Relaxed structures: Pt3Sn(111) on BaO-ended BaZrO3(001) (cubic perovskite structure)

The metal film is strained to fit the substrate, and the learned potential PET-MAD placed it. DFT then relaxed the substrate's upper half and the film's two nearest planes, with the rest of the film rigid.

The interface (10 Ba, 30 O, 36 Pt, 12 Sn and 10 Zr atoms), relaxed in r2SCAN+rVV10:
98
Lattice="4.1933 4.1933 0 -12.5798 8.3866 0 0 0 27.0632" pbc="T T F"
Zr -2.096 2.097 5.516
O 0 2.097 5.503
Zr 2.097 2.097 5.516
O -6.29 4.193 5.5
O -2.097 4.193 5.5
O 2.096 4.193 5.5
O -8.387 6.29 5.503
Zr -6.29 6.29 5.516
O -4.193 6.29 5.503
Zr -2.096 6.29 5.516
O 0 6.29 5.503
O -10.483 8.386 5.5
O -6.29 8.386 5.5
O -8.387 10.483 5.503
Zr -6.29 10.483 5.516
Ba 0 0 7.491
O -2.097 2.097 7.491
O 2.097 2.097 7.491
Ba -4.193 4.193 7.491
Ba 0 4.193 7.491
O -6.29 6.29 7.491
O -2.097 6.29 7.491
Ba -8.387 8.387 7.491
Ba -4.193 8.387 7.491
O -6.29 10.483 7.491
O -2.057 4.17 9.573
O -8.391 6.271 9.609
Zr -6.299 6.284 9.599
O -4.206 6.278 9.551
Zr -2.109 6.282 9.637
O 0.013 6.283 9.608
O -10.489 8.408 9.62
O -6.307 8.38 9.554
O -2.117 8.387 9.607
O -8.413 10.525 9.572
Zr -6.296 10.472 9.643
Zr -2.128 2.128 9.678
Zr -10.461 10.466 9.671
O -0.002 2.083 9.829
O 2.08 4.199 9.823
Ba -4.225 8.337 11.485
Ba -4.372 4.347 11.608
O -2.175 6.258 11.619
Ba -8.245 8.231 11.589
O -6.338 10.425 11.63
Ba -8.282 12.482 11.621
Ba -0.109 4.305 11.661
O -6.234 6.355 11.65
O -2.353 2.374 11.864
O -10.223 10.284 11.868
Sn -2.549 2.613 13.967
Sn -10.003 10.118 13.966
Pt -6.035 6.569 14.584
Pt -7.364 9.503 14.642
Pt 0.006 2.425 14.732
Pt -3.243 5.217 14.658
Pt -0.458 5.235 14.743
Pt 2.324 4.274 14.774
Pt -8.996 7.113 14.766
Pt -1.462 7.877 14.797
Pt -11.652 8.088 14.768
Sn -4.151 8.649 14.802
Sn -7.398 7.766 16.814
Sn -0.389 0.776 16.948
Pt -6.74 5.074 16.942
Sn -1.831 6.282 16.923
Pt -4.507 6.928 16.872
Pt -5.478 9.719 16.94
Pt 1.635 2.782 16.981
Pt -1.168 3.58 16.95
Pt -3.957 4.119 16.971
Pt 1.064 5.615 16.967
Pt -10.125 8.41 16.987
Pt -8.201 10.607 16.958
Pt 1.158 1.218 19.186
Pt -1.637 1.917 19.186
Pt 3.255 3.315 19.186
Sn 0.46 4.013 19.186
Pt -2.336 4.712 19.186
Sn -5.131 5.411 19.186
Pt -7.927 6.11 19.186
Pt -0.239 6.809 19.186
Pt -3.035 7.508 19.186
Pt -5.83 8.207 19.186
Pt -8.626 8.906 19.186
Sn -6.529 11.002 19.186
Pt -0.006 2.383 21.501
Sn -2.802 3.082 21.501
Pt -5.597 3.78 21.501
Pt 2.09 4.479 21.501
Pt -0.705 5.178 21.501
Pt -3.501 5.877 21.501
Pt -6.296 6.576 21.501
Pt -9.092 7.275 21.501
Pt -11.887 7.974 21.501
Sn -4.2 8.673 21.501
Pt -6.995 9.371 21.501
Sn -9.791 10.07 21.501

The strained film alone (36 Pt and 12 Sn atoms), relaxed in r2SCAN+rVV10:
48
Lattice="4.1933 4.1933 0 -12.5798 8.3866 0 0 0 27.0632" pbc="T T F"
Sn -9.781 9.982 14.545
Sn -2.781 2.982 14.553
Sn -4.185 8.581 14.555
Pt -0.062 2.348 14.744
Pt -6.15 6.587 14.748
Pt -1.473 7.932 14.748
Pt -7.066 9.34 14.746
Pt 2.218 4.319 14.758
Pt -0.574 5.202 14.751
Pt -3.378 5.705 14.756
Pt -8.967 7.108 14.76
Pt -11.758 7.999 14.75
Sn -0.428 0.737 16.918
Pt -1.176 3.565 16.949
Pt -6.769 4.966 16.95
Sn -1.831 6.323 16.918
Sn -7.42 7.725 16.917
Pt 1.62 2.782 16.953
Pt -3.975 4.177 16.954
Pt 1.015 5.612 16.957
Pt -4.58 7.01 16.959
Pt -10.169 8.408 16.956
Pt -5.374 9.767 16.952
Pt -8.164 10.558 16.953
Pt 1.158 1.218 19.186
Pt -1.637 1.917 19.186
Pt 3.255 3.315 19.186
Sn 0.46 4.013 19.186
Pt -2.336 4.712 19.186
Sn -5.131 5.411 19.186
Pt -7.927 6.11 19.186
Pt -0.239 6.809 19.186
Pt -3.035 7.508 19.186
Pt -5.83 8.207 19.186
Pt -8.626 8.906 19.186
Sn -6.529 11.002 19.186
Pt -0.006 2.383 21.501
Sn -2.802 3.082 21.501
Pt -5.597 3.78 21.501
Pt 2.09 4.479 21.501
Pt -0.705 5.178 21.501
Pt -3.501 5.877 21.501
Pt -6.296 6.576 21.501
Pt -9.092 7.275 21.501
Pt -11.887 7.974 21.501
Sn -4.2 8.673 21.501
Pt -6.995 9.371 21.501
Sn -9.791 10.07 21.501

The substrate's slab alone (10 Ba, 30 O and 10 Zr atoms), relaxed in r2SCAN+rVV10:
50
Lattice="4.1933 4.1933 0 -12.5798 8.3866 0 0 0 27.0632" pbc="T T F"
Zr -2.096 2.097 5.516
O 0 2.097 5.503
Zr 2.097 2.097 5.516
O -6.29 4.193 5.5
O -2.097 4.193 5.5
O 2.096 4.193 5.5
O -8.387 6.29 5.503
Zr -6.29 6.29 5.516
O -4.193 6.29 5.503
Zr -2.096 6.29 5.516
O 0 6.29 5.503
O -10.483 8.386 5.5
O -6.29 8.386 5.5
O -8.387 10.483 5.503
Zr -6.29 10.483 5.516
Ba 0 0 7.491
O -2.097 2.097 7.491
O 2.097 2.097 7.491
Ba -4.193 4.193 7.491
Ba 0 4.193 7.491
O -6.29 6.29 7.491
O -2.097 6.29 7.491
Ba -8.387 8.387 7.491
Ba -4.193 8.387 7.491
O -6.29 10.483 7.491
O 0 2.095 9.643
O -6.29 4.193 9.643
O -2.096 4.193 9.643
O 2.097 4.193 9.643
O -8.386 6.289 9.643
O -4.193 6.289 9.643
O 0 6.288 9.643
O -10.483 8.386 9.643
O -6.29 8.386 9.643
O -8.386 10.482 9.643
Zr -2.098 2.1 9.67
Zr 2.095 2.1 9.67
Zr -6.291 6.294 9.67
Zr -2.098 6.294 9.67
Zr -6.291 10.487 9.67
Ba -0.007 0.018 11.556
Ba -4.2 4.212 11.556
Ba -0.007 4.212 11.556
Ba -8.393 8.405 11.556
Ba -4.2 8.405 11.556
O -2.091 2.08 11.696
O -6.284 6.274 11.696
O -2.091 6.274 11.696
O -10.477 10.467 11.696
O -6.284 10.467 11.696

The strained film alone (36 Pt and 12 Sn atoms), relaxed in r2SCAN+rVV10:
48
Lattice="4.1933 4.1933 0 -12.5798 8.3866 0 0 0 27.0632" pbc="T T F"
Sn -2.882 2.828 13.926
Sn -4.279 8.419 13.926
Sn -9.87 9.816 13.926
Pt -0.084 2.104 14.12
Pt 2.033 4.23 14.12
Pt -0.792 4.923 14.125
Pt -3.558 5.627 14.12
Pt -6.383 6.321 14.125
Pt -9.149 7.025 14.12
Pt -1.481 7.695 14.12
Pt -7.072 9.093 14.12
Pt -7.78 11.912 14.125
Sn -0.58 0.527 16.288
Pt 1.518 2.624 16.324
Pt -1.295 3.313 16.32
Pt -4.073 4.022 16.324
Pt -6.886 4.711 16.32
Pt 0.823 5.436 16.32
Sn -1.978 6.118 16.288
Pt -4.768 6.834 16.32
Sn -7.568 7.515 16.288
Pt -10.359 8.232 16.32
Pt -5.471 9.613 16.324
Pt -8.284 10.302 16.32
Pt 1.023 1.023 18.552
Pt -1.773 1.722 18.552
Pt 3.119 3.12 18.552
Sn 0.324 3.819 18.552
Pt -2.472 4.518 18.552
Sn -5.267 5.217 18.552
Pt -8.063 5.916 18.552
Pt -0.375 6.614 18.552
Pt -3.171 7.313 18.552
Pt -5.966 8.012 18.552
Pt -8.762 8.711 18.552
Sn -6.665 10.808 18.552
Pt -0.142 2.188 20.867
Sn -2.938 2.887 20.867
Pt 1.955 4.285 20.867
Pt -0.841 4.984 20.867
Pt -3.636 5.683 20.867
Pt -6.432 6.382 20.867
Pt -9.227 7.08 20.867
Pt -1.54 7.779 20.867
Sn -4.335 8.478 20.867
Pt -7.131 9.177 20.867
Sn -9.926 9.876 20.867
Pt -7.83 11.973 20.867
